Relaxed structures: P4/mmm MnPt(110) on Cmc21 Bi2SiO5(100)

2 cells of MnPt(110) on 1 of Bi2SiO5(100), with [1-1-1] along [001]; the film is strained by +4.7% and −4.9% in the plane and +0.1% along its normal. The learned potential PET-MAD placed the film on the substrate, for up to three pairs of terminations. DFT then relaxed up to 6 Å on each side of the interface, with the rest of the substrate held and the rest of the film rigid, and the same atoms of each slab alone.

The interface (12 Bi, 12 Mn, 30 O, 12 Pt and 6 Si atoms), relaxed in r2SCAN+rVV10:
72
Lattice="5.3101 0 0 0 5.467 0 0 0 48" pbc="T T F"
O 4.332 0.545 7.009
O 1.677 4.925 7.009
Bi 2.576 0.997 7.997
Bi 5.229 4.471 7.996
O 0.497 0.622 9.433
O 3.154 4.851 9.436
O 4.14 2.574 10.339
O 1.484 2.9 10.339
Si 0.269 1.761 10.551
Si 2.924 3.71 10.552
O 0.339 1.185 12.057
O 2.995 4.289 12.055
Bi 2.676 1.211 13.07
Bi 0.021 4.256 13.07
O 4.106 0.052 14.353
O 1.451 2.681 14.365
O 4.106 2.786 14.365
O 1.451 5.415 14.353
Bi 0.021 1.523 15.648
Bi 2.676 3.944 15.648
O 3.047 1.783 16.753
O 0.392 3.684 16.753
O 1.522 0.13 18.142
Si 2.939 0.979 18.142
Si 0.284 4.488 18.142
O 4.177 5.337 18.142
O 3.047 1.783 19.532
O 0.392 3.684 19.532
Bi 0.021 1.523 20.637
Bi 2.676 3.944 20.637
O 4.106 0.052 21.932
O 1.451 2.681 21.92
O 4.106 2.786 21.92
O 1.451 5.415 21.932
Bi 2.676 1.211 23.215
Bi 0.021 4.256 23.215
O 0.406 1.003 24.321
O 2.975 4.452 24.255
Si 0.232 1.789 25.711
O 4.088 2.554 25.687
Si 2.91 3.713 25.68
O 1.439 2.943 25.821
O 3.141 4.633 26.98
O 0.35 0.927 27.07
Bi 4.83 4.718 28.354
Bi 2.013 2.026 28.617
O 4.158 2.459 29.077
O 1.834 5.443 29.216
Mn 4.278 2.513 30.924
Mn 1.681 5.31 31.033
Pt 4.351 5.251 31.206
Pt 1.624 2.571 31.279
Mn 0.323 1.192 33.132
Mn 3.006 3.929 33.127
Pt 3.004 1.181 33.157
Pt 0.338 3.944 33.181
Mn 4.319 2.566 35.14
Mn 1.665 5.299 35.138
Pt 1.666 2.564 35.157
Pt 4.317 5.301 35.173
Mn 0.335 1.204 37.151
Pt 2.99 1.204 37.151
Pt 0.335 3.937 37.151
Mn 2.99 3.937 37.151
Pt 1.662 2.57 39.151
Mn 4.317 2.57 39.151
Mn 1.662 5.304 39.151
Pt 4.317 5.304 39.151
Mn 0.335 1.204 41.152
Pt 2.99 1.204 41.152
Pt 0.335 3.937 41.152
Mn 2.99 3.937 41.152

The strained slab of P4/mmm MnPt(110) alone (12 Mn and 12 Pt atoms), relaxed in r2SCAN+rVV10:
24
Lattice="5.3101 0 0 0 5.467 0 0 0 23.04" pbc="T T F"
Mn 4.298 2.67 6.439
Mn 1.643 5.404 6.439
Pt 1.643 2.67 6.612
Pt 4.298 5.404 6.612
Mn 0.316 1.303 8.506
Pt 2.971 1.303 8.54
Pt 0.316 4.037 8.54
Mn 2.971 4.037 8.506
Pt 1.643 2.67 10.525
Mn 4.298 2.67 10.524
Mn 1.643 5.404 10.524
Pt 4.298 5.404 10.525
Mn 0.315 1.303 12.52
Pt 2.97 1.303 12.52
Pt 0.315 4.037 12.52
Mn 2.97 4.037 12.52
Pt 1.643 2.67 14.521
Mn 4.298 2.67 14.521
Mn 1.643 5.404 14.521
Pt 4.298 5.404 14.521
Mn 0.315 1.303 16.521
Pt 2.97 1.303 16.521
Pt 0.315 4.037 16.521
Mn 2.97 4.037 16.521
